Relaxed surfaces of ZnPd (P4/mmm)

Miller indices refer to the conventional cell with roughly a = 2.9 Å, c = 3.4 Å. A slab's termination, or an adsorbate's site, needn't be the most stable one. Unless it was free, the lattice is the bulk crystal's, which may come from another functional.

A (110) slab (4 Pd and 4 Zn atoms), relaxed in RPBE:
8
Lattice="3.4455 0 0 0 4.1568 0 0 0 20.5151" pbc="T T F"
Zn 0 2.078 7.112
Pd 1.723 0 7.207
Zn 0 0 9.211
Pd 1.723 2.078 9.236
Pd 1.723 0 11.279
Zn 0 2.078 11.304
Pd 1.723 2.078 13.308
Zn 0 0 13.403

A (110) slab with H added as an adsorbate (1 H, 8 Pd and 8 Zn atoms), relaxed in RPBE with the first 8 atoms held:
17
Lattice="3.4455 4.1568 0 -3.4455 4.1568 0 0 0 20.5151" pbc="T T F"
Zn 0 2.078 5.862
Zn 0 6.235 5.862
Pd -1.723 4.157 5.957
Pd 1.723 4.157 5.957
Zn 0 0 7.961
Pd -1.723 2.078 7.986
Pd 1.723 2.078 7.986
Zn 0 4.157 7.961
Zn 0 2.085 9.988
Pd -1.75 4.15 10.025
Pd 1.75 4.15 10.025
Zn 0 6.199 10.183
Pd -1.477 2.035 12.138
Pd 1.477 2.035 12.138
Zn 0 4.284 12.172
Zn 0 8.13 12.181
H 0 2.5 13.137

A (110) slab with H added as an adsorbate (1 H, 8 Pd and 8 Zn atoms), relaxed in RPBE with the first 8 atoms held:
17
Lattice="3.4455 4.1568 0 -3.4455 4.1568 0 0 0 20.5151" pbc="T T F"
Zn 0 2.078 5.862
Zn 0 6.235 5.862
Pd -1.723 4.157 5.957
Pd 1.723 4.157 5.957
Zn 0 0 7.961
Pd -1.723 2.078 7.986
Pd 1.723 2.078 7.986
Zn 0 4.157 7.961
Pd 1.723 4.138 10.026
Pd -1.723 4.175 10.026
Zn -0.006 2.078 10.064
Zn 0.006 6.235 10.064
Pd -1.723 2.078 12.042
Zn 0 0 12.239
Pd 1.723 2.078 12.159
Zn 0 4.157 12.239
H 1.723 2.078 13.769
